Relaxed structures from a DFT study of Al substituting for Ru at the metastable form of the coincidence interface of RuAl(110) with O-terminated α-quartz SiO2(0001)

They can include metastable forms and reference structures, such as a clean host or a free molecule. Learned potentials proposed many of the starting structures, and made any amorphous part.

A periodic cell (Al67O72Ru65Si30), relaxed in r2SCAN with the first 38 atoms held:
234
Lattice="0 8.4365 0 -14.9137 0 0 -0.3775 -0.368 24.6038" pbc="T T T"
Si -12.149 1.539 21.187
Si -7.109 1.477 21.15
Si -4.589 5.694 21.161
Si -9.642 5.775 21.164
Si -2.191 1.655 21.312
Si -14.53 5.957 21.252
O -5.841 2.028 22.003
O -3.254 6.054 22.018
O -13.243 0.809 22.143
O -10.845 1.827 22.109
O -10.687 4.999 22.146
O -5.65 5.104 22.238
O -13.221 6.101 22.187
O -8.434 6.204 22.179
O -8.008 0.705 22.294
O -0.905 1.721 22.322
O -3.345 1.263 22.426
O -0.666 5.483 22.448
Al -5.066 1.272 23.49
Al -14.29 1.354 23.508
Al -2.251 5.518 23.451
Ru -9.938 3.483 23.61
Ru -6.444 3.463 23.625
Al -11.145 5.762 23.739
Ru -9.379 7.643 23.668
Ru -12.75 7.711 23.694
Ru -3.587 7.673 23.72
Al -10.987 1.09 23.755
Al -8.199 1.656 23.828
Ru -0.695 3.489 23.822
Al -8.128 5.328 23.751
Al -14.022 5.457 23.793
Ru -6.732 7.784 23.785
Al -2.129 1.328 23.922
Ru -3.637 3.45 23.909
Al -5.231 5.747 23.873
Ru -0.716 7.587 23.914
Ru -12.616 3.34 23.998
Ru -6.236 1.727 1.111
Ru -12.243 1.826 1.061
Ru -3.236 5.92 1.115
Ru -9.24 5.969 1.141
Ru -0.336 6.019 1.149
Ru -9.257 1.738 1.188
Ru -0.24 1.714 1.208
Ru -3.33 1.771 1.194
Al -7.759 3.851 1.169
Ru -12.214 5.938 1.183
Ru -6.295 5.976 1.184
Al -10.738 8.06 1.161
Al -4.748 8.066 1.202
Al -1.735 3.83 1.3
Al -13.811 3.905 1.332
Al -10.633 3.886 1.318
Al -4.84 3.877 1.256
Al -13.65 8.075 1.268
Al -7.776 8.079 1.261
Al -1.85 8.117 1.285
Al -13.682 1.749 3.333
Al -7.724 1.734 3.294
Al -1.785 1.745 3.312
Al -10.759 1.763 3.306
Al -4.797 1.761 3.315
Ru -9.211 3.845 3.345
Ru -12.222 3.867 3.348
Ru -6.286 3.873 3.309
Ru -3.278 3.851 3.322
Al -13.723 5.977 3.31
Al -10.714 5.962 3.305
Al -7.787 5.99 3.297
Al -4.735 5.963 3.264
Al -1.793 5.974 3.298
Ru -12.204 8.076 3.312
Ru -9.265 8.093 3.308
Ru -6.245 8.073 3.311
Ru -3.289 8.085 3.319
Ru -0.284 8.082 3.331
Ru -0.298 3.855 3.382
Ru -9.246 1.774 5.432
Ru -6.245 1.773 5.444
Ru -3.283 1.759 5.429
Ru -0.285 1.759 5.435
Al -7.73 3.868 5.45
Al -4.752 3.872 5.399
Ru -12.216 5.979 5.426
Ru -9.24 5.958 5.435
Ru -6.245 5.976 5.37
Ru -3.255 5.979 5.405
Ru -0.317 5.968 5.408
Al -13.715 8.079 5.443
Al -10.739 8.082 5.429
Al -7.755 8.092 5.391
Al -4.738 8.091 5.41
Al -1.784 8.095 5.428
Ru -12.22 1.747 5.459
Al -13.679 3.866 5.474
Al -10.76 3.866 5.451
Al -1.807 3.857 5.461
Al -13.768 5.98 7.444
Al -4.749 5.997 7.422
Al -7.716 1.762 7.513
Al -1.799 1.772 7.502
Ru -0.289 3.869 7.535
Al -10.717 5.974 7.535
Al -7.67 5.991 7.459
Ru -9.256 8.08 7.508
Ru -6.198 8.11 7.472
Ru -3.244 8.092 7.549
Al -13.723 1.762 7.564
Al -10.756 1.766 7.551
Al -4.732 1.767 7.603
Ru -9.203 3.863 7.573
Ru -6.218 3.866 7.568
Ru -3.313 3.879 7.552
Al -1.788 5.98 7.587
Ru -12.235 8.07 7.583
Ru -0.324 8.078 7.551
Ru -12.198 3.889 7.665
Al -7.711 8.131 9.352
Al -1.794 3.991 9.495
Al -13.774 8.123 9.536
Ru -9.247 1.755 9.64
Al -13.829 3.776 9.621
Ru -7.701 4.001 9.639
Al -10.789 8.085 9.594
Al -4.692 8.213 9.608
Al -4.804 3.803 9.723
Al -10.525 3.898 9.712
Ru -12.398 5.913 9.685
Ru -9.042 6.028 9.689
Ru -3.414 5.983 9.688
Ru -6.05 6.058 9.668
Al -1.792 7.992 9.676
Ru -6.281 1.744 9.794
Ru -0.408 1.749 9.777
Ru -3.147 1.809 9.82
Ru -12.286 1.774 9.922
Ru -0.187 5.958 9.885
Ru -10.831 6.045 11.388
Ru -6.799 8.178 11.543
Ru -9.137 8.047 11.567
Ru -10.77 1.639 11.708
Al -7.839 2.492 11.658
Al -1.898 5.732 11.731
Al -4.654 1.649 11.818
Al -1.444 2.657 11.806
Al -14.041 1.209 11.861
Al -7.094 5.63 11.889
Al -11.887 3.834 11.953
Al -13.563 6.299 12.063
O -2.207 4.086 12.698
O -4.977 0.167 12.781
O -7.377 4.142 12.795
O -14.463 8.114 12.809
O -13.304 4.478 12.903
O -10.351 0.225 13.099
O -8.923 2.339 13.1
O -14.869 2.422 13.083
O -4.477 2.798 13.11
O -12.12 6.729 13.09
O -1.797 6.745 13.136
O -6.641 6.701 13.269
Si -3.402 3.712 13.822
Si -0.808 7.76 13.848
Si -14.008 3.491 14.003
Si -8.346 3.553 13.985
Si -11.267 7.717 14.039
Si -5.813 7.904 13.988
O -1.661 0.594 14.4
O -4.108 5.009 14.445
O -9.459 4.574 14.55
O -6.837 0.531 14.654
O -12.282 0.208 14.881
O -12.878 2.748 14.898
O -14.901 4.457 14.92
O -2.621 2.947 15.017
O -10.26 6.98 15.07
O -14.994 7.09 15.137
O -7.433 3.06 15.219
O -4.87 7.37 15.181
Si -2.034 1.586 15.63
Si -9.602 5.675 15.737
Si -4.418 5.926 15.734
Si -12.249 1.534 15.788
Si -7.018 1.621 15.824
Si -14.595 5.731 15.884
O -10.74 1.839 16.29
O -13.034 5.794 16.286
O -0.677 1.936 16.435
O -8.143 5.951 16.371
O -5.626 1.821 16.607
O -3.052 6.121 16.567
O -3.103 0.974 16.677
O -5.585 5.301 16.676
O -8.205 1.129 16.797
O -10.585 5.149 16.914
O -13.163 1.257 17.089
O -0.544 5.535 17.22
Si -9.659 1.405 17.435
Si -7.006 5.491 17.438
Si -4.452 1.229 17.533
Si -12.043 5.474 17.529
Si -14.655 1.458 17.656
Si -2.066 5.626 17.731
O -10.087 0.019 18.147
O -4.897 -0.175 18.181
O -7.426 4.108 18.176
O -2.496 4.159 18.225
O -0.313 0.075 18.26
O -12.588 4.173 18.312
O -9.567 2.604 18.515
O -6.896 6.642 18.57
O -12.003 6.725 18.553
O -4.208 2.275 18.746
O -14.625 2.573 18.826
O -2.094 6.677 18.96
Si -8.503 3.563 19.268
Si -5.934 7.713 19.293
Si -11.047 7.817 19.279
Si -3.427 3.527 19.372
Si -13.58 3.631 19.464
Si -1.143 7.866 19.482
O -6.794 0.484 19.917
O -11.915 0.579 19.911
O -4.425 4.645 19.939
O -9.251 4.824 19.923
O -14.432 4.842 20.104
O -2.082 0.534 20.177
O -7.819 2.753 20.472
O -10.228 7.119 20.476
O -5.116 7.065 20.508
O -12.732 2.943 20.64
O -2.495 3.063 20.617
O -15.019 7.333 20.594

A periodic cell (Al67O72Ru65Si30), relaxed in r2SCAN with the first 38 atoms held:
234
Lattice="0 8.4365 0 -14.9137 0 0 -0.3775 -0.368 24.6038" pbc="T T T"
Si -12.149 1.539 21.187
Si -7.109 1.477 21.15
Si -4.589 5.694 21.161
Si -9.642 5.775 21.164
Si -2.191 1.655 21.312
Si -14.53 5.957 21.252
O -5.841 2.028 22.003
O -3.254 6.054 22.018
O -13.243 0.809 22.143
O -10.845 1.827 22.109
O -10.687 4.999 22.146
O -5.65 5.104 22.238
O -13.221 6.101 22.187
O -8.434 6.204 22.179
O -8.008 0.705 22.294
O -0.905 1.721 22.322
O -3.345 1.263 22.426
O -0.666 5.483 22.448
Al -5.066 1.272 23.49
Al -14.29 1.354 23.508
Al -2.251 5.518 23.451
Ru -9.938 3.483 23.61
Ru -6.444 3.463 23.625
Al -11.145 5.762 23.739
Ru -9.379 7.643 23.668
Ru -12.75 7.711 23.694
Ru -3.587 7.673 23.72
Al -10.987 1.09 23.755
Al -8.199 1.656 23.828
Ru -0.695 3.489 23.822
Al -8.128 5.328 23.751
Al -14.022 5.457 23.793
Ru -6.732 7.784 23.785
Al -2.129 1.328 23.922
Ru -3.637 3.45 23.909
Al -5.231 5.747 23.873
Ru -0.716 7.587 23.914
Ru -12.616 3.34 23.998
Ru -6.246 1.718 1.113
Ru -12.245 1.818 1.061
Ru -3.244 5.912 1.113
Ru -9.245 5.961 1.145
Ru -0.34 6.012 1.144
Ru -9.262 1.729 1.193
Ru -0.243 1.705 1.206
Ru -3.338 1.763 1.191
Al -7.768 3.846 1.173
Ru -12.216 5.93 1.184
Ru -6.302 5.969 1.187
Al -10.74 8.054 1.166
Al -4.758 8.058 1.204
Al -1.741 3.821 1.297
Al -13.814 3.896 1.328
Al -10.636 3.877 1.32
Al -4.848 3.868 1.255
Al -13.65 8.066 1.269
Al -7.787 8.069 1.267
Al -1.857 8.108 1.281
Al -13.687 1.731 3.332
Al -10.758 1.746 3.321
Al -7.748 1.721 3.31
Al -4.819 1.746 3.314
Al -1.794 1.732 3.304
Ru -12.234 3.848 3.344
Ru -3.291 3.837 3.318
Ru -6.299 3.858 3.31
Al -10.71 5.943 3.311
Al -13.732 5.963 3.302
Al -7.81 5.972 3.309
Al -4.756 5.95 3.268
Al -1.803 5.96 3.288
Ru -12.208 8.058 3.321
Ru -9.277 8.077 3.326
Ru -6.266 8.058 3.319
Ru -3.303 8.072 3.312
Ru -0.295 8.068 3.324
Ru -9.224 3.827 3.352
Ru -0.304 3.841 3.375
Ru -3.303 1.741 5.41
Ru -0.294 1.736 5.423
Al -10.778 3.839 5.443
Al -1.813 3.835 5.449
Al -4.777 3.852 5.394
Ru -0.331 5.948 5.395
Ru -12.226 5.959 5.408
Ru -6.281 5.96 5.378
Ru -3.267 5.958 5.386
Al -13.733 8.058 5.439
Al -7.79 8.067 5.421
Al -4.756 8.07 5.404
Al -1.8 8.076 5.421
Ru -12.235 1.725 5.467
Ru -6.273 1.749 5.452
Ru -9.263 1.75 5.47
Al -13.694 3.843 5.471
Al -7.747 3.846 5.453
Ru -9.26 5.93 5.484
Al -10.741 8.061 5.458
Al -13.785 5.951 7.408
Al -4.754 5.971 7.373
Al -7.748 1.745 7.544
Al -1.815 1.748 7.461
Ru -0.298 3.839 7.536
Ru -3.318 3.851 7.529
Al -7.713 5.986 7.533
Ru -6.217 8.083 7.473
Ru -3.269 8.071 7.54
Ru -0.344 8.058 7.55
Al -13.743 1.727 7.565
Al -10.789 1.725 7.588
Al -4.747 1.753 7.583
Ru -9.23 3.831 7.589
Ru -6.248 3.86 7.567
Al -10.775 5.957 7.563
Al -1.805 5.956 7.56
Ru -12.265 8.023 7.582
Ru -9.283 8.052 7.595
Ru -12.204 3.876 7.658
Al -7.681 8.213 9.371
Al -1.822 3.979 9.484
Al -13.854 3.694 9.647
Ru -7.781 3.992 9.617
Ru -5.968 5.971 9.613
Al -10.89 8.037 9.637
Al -13.803 8.17 9.555
Al -4.72 8.22 9.602
Al -4.766 3.74 9.68
Ru -12.602 5.92 9.711
Ru -3.445 5.961 9.658
Al -1.829 7.947 9.668
Ru -12.267 1.735 9.82
Ru -9.338 1.726 9.772
Ru -0.493 1.725 9.778
Ru -6.289 1.781 9.761
Ru -3.13 1.768 9.792
Al -10.594 3.948 9.756
Ru -0.238 5.94 9.794
Ru -8.736 6.111 10.197
Ru -10.834 6.082 11.272
Ru -6.662 7.972 11.489
Al -7.734 2.511 11.647
Ru -12.211 3.68 11.639
Al -1.937 5.752 11.675
Al -9.122 8.188 11.668
Al -13.889 1.344 11.836
Al -4.706 1.649 11.769
Al -1.32 2.727 11.85
Ru -10.677 2.046 11.895
Al -6.914 5.519 11.914
Al -13.473 6.452 12.163
O -2.184 4.116 12.688
O -5.09 0.204 12.783
O -7.166 4.04 12.844
O -14.358 8.127 12.781
O -13.548 4.814 12.978
O -11.915 6.791 13.046
O -10.092 0.24 13.077
O -8.908 2.438 13.066
O -14.826 2.491 13.098
O -4.432 2.792 13.051
O -1.725 6.78 13.055
O -6.654 6.652 13.303
Si -3.382 3.707 13.794
Si -0.737 7.768 13.802
Si -13.975 3.618 13.986
Si -8.263 3.6 13.989
Si -11.097 7.807 13.997
Si -5.865 7.887 14.009
O -1.592 0.594 14.369
O -4.102 4.998 14.425
O -9.332 4.693 14.489
O -12.152 0.353 14.723
O -6.903 0.489 14.689
O -12.783 2.878 14.833
O -2.615 2.924 14.983
O -14.908 4.38 15.066
O -14.939 7.058 15.075
O -10.187 7.069 15.114
O -4.869 7.364 15.163
O -7.46 3.033 15.257
Si -2.011 1.572 15.599
Si -12.196 1.63 15.708
Si -9.543 5.73 15.729
Si -4.402 5.92 15.717
Si -7.026 1.596 15.854
Si -14.574 5.73 15.898
O -10.7 1.891 16.281
O -13.008 5.812 16.284
O -0.686 1.93 16.437
O -8.098 5.98 16.399
O -3.031 6.119 16.538
O -3.093 0.945 16.628
O -5.607 1.793 16.578
O -5.557 5.292 16.673
O -8.187 1.128 16.861
O -10.551 5.157 16.862
O -13.148 1.275 16.966
O -0.517 5.639 17.25
Si -9.656 1.431 17.45
Si -4.42 1.228 17.508
Si -12.002 5.481 17.506
Si -6.968 5.493 17.455
Si -14.612 1.468 17.616
Si -2.049 5.673 17.729
O -4.864 -0.157 18.195
O -10.093 0.049 18.156
O -7.401 4.111 18.187
O -2.451 4.206 18.246
O -15.157 0.093 18.265
O -12.529 4.186 18.312
O -9.57 2.634 18.523
O -11.967 6.726 18.536
O -6.85 6.642 18.583
O -4.166 2.308 18.687
O -14.562 2.591 18.776
O -2.109 6.743 18.937
Si -8.491 3.574 19.273
Si -5.905 7.728 19.303
Si -11.042 7.824 19.282
Si -3.404 3.548 19.361
Si -13.542 3.648 19.45
Si -1.114 7.894 19.466
O -6.781 0.493 19.914
O -11.927 0.575 19.91
O -4.421 4.654 19.93
O -9.237 4.841 19.918
O -14.409 4.847 20.097
O -2.054 0.563 20.156
O -7.821 2.754 20.477
O -10.225 7.126 20.482
O -5.101 7.079 20.525
O -12.719 2.947 20.637
O -2.503 3.066 20.621
O -15.022 7.33 20.591

A periodic cell (Al67O72Ru65Si30), relaxed in r2SCAN with the first 38 atoms held:
234
Lattice="0 8.4365 0 -14.9137 0 0 -0.3775 -0.368 24.6038" pbc="T T T"
Si -12.149 1.539 21.187
Si -7.109 1.477 21.15
Si -4.589 5.694 21.161
Si -9.642 5.775 21.164
Si -2.191 1.655 21.312
Si -14.53 5.957 21.252
O -5.841 2.028 22.003
O -3.254 6.054 22.018
O -13.243 0.809 22.143
O -10.845 1.827 22.109
O -10.687 4.999 22.146
O -5.65 5.104 22.238
O -13.221 6.101 22.187
O -8.434 6.204 22.179
O -8.008 0.705 22.294
O -0.905 1.721 22.322
O -3.345 1.263 22.426
O -0.666 5.483 22.448
Al -5.066 1.272 23.49
Al -14.29 1.354 23.508
Al -2.251 5.518 23.451
Ru -9.938 3.483 23.61
Ru -6.444 3.463 23.625
Al -11.145 5.762 23.739
Ru -9.379 7.643 23.668
Ru -12.75 7.711 23.694
Ru -3.587 7.673 23.72
Al -10.987 1.09 23.755
Al -8.199 1.656 23.828
Ru -0.695 3.489 23.822
Al -8.128 5.328 23.751
Al -14.022 5.457 23.793
Ru -6.732 7.784 23.785
Al -2.129 1.328 23.922
Ru -3.637 3.45 23.909
Al -5.231 5.747 23.873
Ru -0.716 7.587 23.914
Ru -12.616 3.34 23.998
Ru -6.234 1.717 1.109
Ru -12.247 1.818 1.058
Ru -3.234 5.91 1.118
Ru -9.24 5.961 1.143
Ru -9.255 1.729 1.185
Ru -0.238 1.705 1.206
Ru -3.33 1.761 1.192
Al -7.756 3.845 1.17
Ru -12.212 5.929 1.184
Ru -6.295 5.968 1.186
Ru -0.338 6.009 1.153
Al -10.736 8.053 1.161
Al -4.748 8.055 1.211
Al -1.737 3.821 1.301
Al -13.812 3.897 1.33
Al -10.631 3.877 1.317
Al -4.839 3.868 1.261
Al -13.652 8.062 1.268
Al -7.774 8.067 1.266
Al -1.849 8.106 1.285
Al -13.687 1.731 3.334
Al -10.769 1.743 3.283
Al -7.722 1.715 3.284
Al -4.795 1.743 3.309
Al -1.775 1.73 3.296
Ru -9.21 3.827 3.347
Ru -3.276 3.838 3.329
Ru -12.223 3.85 3.343
Ru -6.288 3.856 3.312
Al -10.711 5.944 3.309
Al -4.739 5.949 3.277
Al -13.726 5.959 3.311
Al -7.781 5.973 3.307
Al -1.789 5.958 3.315
Ru -12.206 8.055 3.313
Ru -9.266 8.074 3.312
Ru -6.246 8.051 3.325
Ru -3.283 8.067 3.324
Ru -0.283 8.063 3.335
Ru -0.297 3.84 3.381
Ru -12.216 1.72 5.445
Ru -9.269 1.743 5.399
Ru -6.246 1.746 5.423
Ru -3.248 1.742 5.401
Ru -0.292 1.736 5.439
Al -10.762 3.842 5.446
Al -4.759 3.845 5.406
Ru -12.221 5.948 5.428
Ru -9.239 5.928 5.444
Ru -6.244 5.944 5.396
Ru -0.298 5.949 5.431
Ru -3.258 5.957 5.421
Al -10.738 8.046 5.43
Al -13.711 8.056 5.447
Al -7.76 8.063 5.407
Al -4.733 8.068 5.417
Al -1.782 8.063 5.442
Al -13.683 3.838 5.47
Al -7.73 3.839 5.462
Al -1.792 3.847 5.472
Al -7.792 1.715 7.416
Al -13.717 1.724 7.544
Al -4.67 1.736 7.474
Al -1.797 1.747 7.549
Ru -3.312 3.849 7.547
Ru -0.266 3.839 7.546
Al -13.731 5.948 7.51
Al -10.732 5.933 7.538
Al -7.698 5.957 7.477
Al -4.752 5.974 7.464
Ru -9.27 8.044 7.532
Ru -6.198 8.132 7.502
Al -10.747 1.721 7.559
Ru -12.206 3.834 7.632
Ru -9.228 3.821 7.58
Ru -6.231 3.803 7.619
Al -1.769 5.956 7.59
Ru -12.22 8.04 7.571
Ru -3.25 8.078 7.568
Ru -0.31 8.061 7.551
Al -7.73 7.953 9.36
Al -1.774 3.92 9.488
Ru -6.167 5.975 9.647
Al -13.727 8.048 9.551
Ru -9.167 1.671 9.688
Al -6.238 1.778 9.687
Al -13.762 3.791 9.705
Al -10.578 3.762 9.707
Ru -7.725 3.89 9.653
Ru -12.258 5.883 9.742
Ru -3.321 5.976 9.676
Al -10.835 8.037 9.685
Al -1.776 8.037 9.684
Al -4.705 8.054 9.666
Ru -12.256 1.706 9.796
Ru -0.333 1.73 9.751
Ru -3.306 1.774 9.841
Al -4.702 3.923 9.754
Ru -9.183 5.937 9.752
Ru -0.205 5.951 9.826
Ru -6.841 0.158 11.441
Ru -10.705 5.776 11.611
Ru -9.169 8.002 11.574
Ru -12.043 3.721 11.722
Al -1.859 5.678 11.724
Ru -10.756 1.731 11.777
Al -7.894 2.465 11.779
Al -1.467 2.569 11.78
Al -13.95 1.268 11.865
Al -7.219 5.741 11.924
Al -4.485 1.525 11.962
Al -13.526 6.349 12.082
O -2.217 4.045 12.675
O -7.44 4.143 12.748
O -5.062 0.066 12.784
O -14.413 8.105 12.784
O -13.554 4.702 12.924
O -10.317 0.23 13.073
O -14.858 2.433 13.077
O -12.045 6.72 13.109
O -1.74 6.725 13.099
O -9.079 2.439 13.167
O -4.474 2.736 13.194
O -6.821 6.668 13.379
Si -3.387 3.698 13.835
Si -0.767 7.751 13.823
Si -14.044 3.569 13.977
Si -8.402 3.639 13.999
Si -11.246 7.761 14.045
Si -5.933 7.855 14.001
O -1.644 0.58 14.367
O -4.095 5.006 14.439
O -9.453 4.731 14.533
O -6.882 0.566 14.646
O -12.284 0.301 14.798
O -12.854 2.845 14.838
O -2.588 2.947 15.022
O -14.948 4.402 15.023
O -14.97 7.075 15.113
O -7.479 3.106 15.21
O -10.263 7.101 15.15
O -4.948 7.347 15.181
Si -2.034 1.562 15.61
Si -12.253 1.616 15.73
Si -4.442 5.92 15.726
Si -7.047 1.662 15.81
Si -9.597 5.774 15.771
Si -14.606 5.724 15.898
O -10.745 1.882 16.266
O -13.042 5.796 16.296
O -0.698 1.894 16.442
O -8.137 6.006 16.412
O -3.137 0.952 16.623
O -5.648 1.849 16.588
O -3.078 6.136 16.563
O -5.591 5.27 16.678
O -8.221 1.17 16.8
O -10.579 5.192 16.921
O -13.161 1.306 17.031
O -0.555 5.606 17.243
Si -9.683 1.43 17.423
Si -4.468 1.241 17.499
Si -12.045 5.488 17.533
Si -7.002 5.489 17.453
Si -14.64 1.46 17.645
Si -2.084 5.662 17.73
O -10.105 0.037 18.13
O -4.914 -0.154 18.168
O -7.444 4.102 18.17
O -2.489 4.192 18.235
O -15.176 0.075 18.278
O -12.566 4.182 18.324
O -9.597 2.614 18.521
O -6.87 6.621 18.6
O -12.015 6.738 18.559
O -4.19 2.288 18.706
O -14.612 2.584 18.806
O -2.119 6.719 18.954
Si -8.516 3.559 19.266
Si -5.922 7.717 19.297
Si -11.047 7.824 19.273
Si -3.425 3.534 19.363
Si -13.572 3.636 19.461
Si -1.132 7.877 19.478
O -6.791 0.479 19.924
O -11.914 0.583 19.911
O -4.433 4.641 19.941
O -9.252 4.823 19.927
O -14.429 4.843 20.104
O -2.068 0.551 20.168
O -7.827 2.745 20.467
O -10.222 7.121 20.467
O -5.092 7.076 20.51
O -12.737 2.943 20.645
O -2.506 3.062 20.616
O -15.029 7.331 20.603

A periodic cell (Al66O72Ru66Si30), relaxed in r2SCAN with the first 38 atoms held:
234
Lattice="0 8.4365 0 -14.9137 0 0 -0.3775 -0.368 24.6038" pbc="T T T"
Si -12.149 1.539 21.187
Si -7.109 1.477 21.15
Si -4.589 5.694 21.161
Si -9.642 5.775 21.164
Si -2.191 1.655 21.312
Si -14.53 5.957 21.252
O -5.841 2.028 22.003
O -3.254 6.054 22.018
O -13.243 0.809 22.143
O -10.845 1.827 22.109
O -10.687 4.999 22.146
O -5.65 5.104 22.238
O -13.221 6.101 22.187
O -8.434 6.204 22.179
O -8.008 0.705 22.294
O -0.905 1.721 22.322
O -3.345 1.263 22.426
O -0.666 5.483 22.448
Al -5.066 1.272 23.49
Al -14.29 1.354 23.508
Al -2.251 5.518 23.451
Ru -9.938 3.483 23.61
Ru -6.444 3.463 23.625
Al -11.145 5.762 23.739
Ru -9.379 7.643 23.668
Ru -12.75 7.711 23.694
Ru -3.587 7.673 23.72
Al -10.987 1.09 23.755
Al -8.199 1.656 23.828
Ru -0.695 3.489 23.822
Al -8.128 5.328 23.751
Al -14.022 5.457 23.793
Ru -6.732 7.784 23.785
Al -2.129 1.328 23.922
Ru -3.637 3.45 23.909
Al -5.231 5.747 23.873
Ru -0.716 7.587 23.914
Ru -12.616 3.34 23.998
Ru -6.24 1.719 1.113
Ru -12.247 1.819 1.06
Ru -3.239 5.911 1.118
Ru -9.244 5.961 1.142
Ru -9.26 1.731 1.189
Ru -0.245 1.706 1.208
Ru -3.335 1.762 1.194
Al -7.763 3.845 1.171
Ru -12.218 5.929 1.183
Ru -6.298 5.968 1.185
Ru -0.342 6.01 1.15
Al -10.741 8.054 1.161
Al -4.753 8.058 1.206
Al -1.742 3.82 1.302
Al -13.816 3.896 1.332
Al -10.636 3.878 1.318
Al -4.843 3.868 1.26
Al -13.655 8.065 1.266
Al -7.779 8.07 1.263
Al -1.855 8.108 1.285
Al -13.689 1.734 3.328
Al -10.766 1.747 3.305
Al -7.733 1.719 3.297
Al -4.808 1.747 3.318
Al -1.796 1.73 3.31
Ru -9.219 3.829 3.349
Ru -3.286 3.838 3.33
Ru -12.231 3.853 3.346
Ru -6.296 3.858 3.314
Al -10.719 5.947 3.302
Al -4.745 5.949 3.269
Al -13.737 5.961 3.309
Al -7.795 5.975 3.298
Al -1.797 5.959 3.309
Ru -12.213 8.058 3.31
Ru -9.273 8.078 3.309
Ru -6.255 8.058 3.317
Ru -3.297 8.069 3.321
Ru -0.293 8.067 3.331
Ru -0.308 3.839 3.384
Ru -12.236 1.725 5.45
Ru -3.294 1.739 5.428
Ru -0.295 1.735 5.428
Ru -9.256 1.751 5.436
Al -10.771 3.838 5.45
Al -4.768 3.85 5.407
Ru -9.257 5.935 5.436
Ru -0.318 5.947 5.427
Ru -12.23 5.951 5.417
Ru -6.261 5.954 5.375
Ru -3.267 5.956 5.413
Al -13.726 8.055 5.441
Al -10.748 8.061 5.424
Al -7.775 8.068 5.403
Al -4.75 8.069 5.414
Al -1.796 8.069 5.429
Ru -6.261 1.75 5.451
Al -13.699 3.842 5.476
Al -7.745 3.845 5.46
Al -1.809 3.839 5.474
Al -4.762 5.968 7.428
Al -10.77 1.734 7.549
Al -7.742 1.728 7.526
Al -1.806 1.748 7.488
Al -13.753 5.95 7.478
Al -10.753 5.939 7.525
Al -7.706 5.966 7.462
Ru -9.292 8.047 7.523
Ru -6.217 8.081 7.475
Ru -3.259 8.067 7.549
Ru -0.335 8.052 7.549
Al -13.744 1.725 7.561
Al -4.749 1.739 7.604
Ru -12.227 3.845 7.636
Ru -9.228 3.836 7.585
Ru -6.245 3.84 7.58
Ru -3.326 3.846 7.555
Ru -0.289 3.837 7.557
Al -1.799 5.948 7.594
Ru -12.245 8.043 7.56
Al -7.74 8.06 9.353
Al -1.805 3.965 9.499
Al -13.762 8.08 9.54
Ru -7.753 3.954 9.646
Ru -6.119 6.01 9.634
Al -4.716 8.162 9.606
Ru -9.283 1.684 9.674
Al -13.796 3.75 9.707
Al -10.59 3.805 9.705
Al -4.824 3.779 9.715
Ru -12.328 5.891 9.716
Ru -9.177 5.975 9.701
Ru -3.435 5.951 9.698
Al -10.877 8.039 9.67
Al -1.808 7.952 9.67
Ru -12.273 1.715 9.801
Ru -6.297 1.712 9.791
Ru -0.438 1.719 9.78
Ru -3.147 1.769 9.8
Ru -0.196 5.937 9.821
Ru -10.721 5.864 11.537
Ru -6.849 8.222 11.547
Ru -9.157 8.02 11.572
Al -7.827 2.469 11.67
Ru -12.059 3.724 11.697
Al -1.876 5.73 11.695
Al -13.879 1.277 11.844
Al -4.656 1.628 11.803
Ru -10.75 1.752 11.796
Al -1.303 2.702 11.843
Al -6.964 5.607 11.898
Al -13.493 6.373 12.093
O -2.163 4.095 12.693
O -4.956 0.163 12.784
O -7.31 4.13 12.801
O -14.373 8.118 12.773
O -4.452 2.821 13.049
O -13.507 4.743 12.96
O -10.277 0.275 13.106
O -8.969 2.427 13.081
O -14.788 2.464 13.082
O -12.005 6.756 13.091
O -1.729 6.769 13.072
O -6.639 6.719 13.265
Si -3.378 3.711 13.793
Si -0.736 7.765 13.805
Si -13.974 3.592 13.998
Si -8.336 3.609 13.975
Si -11.205 7.775 14.047
Si -5.803 7.916 13.986
O -1.587 0.595 14.372
O -4.086 5.006 14.427
O -9.41 4.687 14.504
O -6.829 0.547 14.647
O -12.252 0.287 14.826
O -12.793 2.849 14.846
O -2.621 2.918 14.98
O -14.909 4.384 15.047
O -14.945 7.058 15.083
O -10.221 7.07 15.123
O -7.469 3.068 15.221
O -4.873 7.36 15.178
Si -2.02 1.567 15.602
Si -12.222 1.611 15.744
Si -9.571 5.734 15.741
Si -4.404 5.917 15.722
Si -7.019 1.633 15.82
Si -14.578 5.726 15.896
O -10.713 1.868 16.278
O -13.013 5.805 16.288
O -0.7 1.931 16.449
O -8.112 5.976 16.384
O -3.112 0.946 16.622
O -5.62 1.839 16.59
O -3.039 6.116 16.553
O -5.566 5.286 16.668
O -8.19 1.13 16.805
O -10.559 5.167 16.894
O -13.156 1.32 17.029
O -0.522 5.621 17.247
Si -9.648 1.418 17.43
Si -6.98 5.492 17.443
Si -4.438 1.239 17.504
Si -12.017 5.482 17.522
Si -14.637 1.478 17.641
Si -2.052 5.663 17.734
O -10.08 0.037 18.148
O -4.889 -0.151 18.179
O -7.412 4.112 18.179
O -2.456 4.196 18.246
O -15.172 0.091 18.272
O -12.551 4.184 18.318
O -9.558 2.616 18.51
O -11.982 6.733 18.546
O -6.863 6.64 18.575
O -4.166 2.298 18.699
O -14.603 2.596 18.807
O -2.106 6.727 18.947
Si -8.494 3.569 19.267
Si -5.915 7.724 19.294
Si -11.037 7.825 19.278
Si -3.407 3.542 19.365
Si -13.559 3.643 19.458
Si -1.122 7.887 19.474
O -6.788 0.485 19.919
O -11.914 0.581 19.909
O -4.422 4.647 19.935
O -9.244 4.83 19.922
O -14.418 4.849 20.099
O -2.064 0.556 20.163
O -7.817 2.754 20.472
O -10.221 7.124 20.477
O -5.1 7.073 20.51
O -12.727 2.945 20.641
O -2.501 3.067 20.624
O -15.023 7.333 20.598
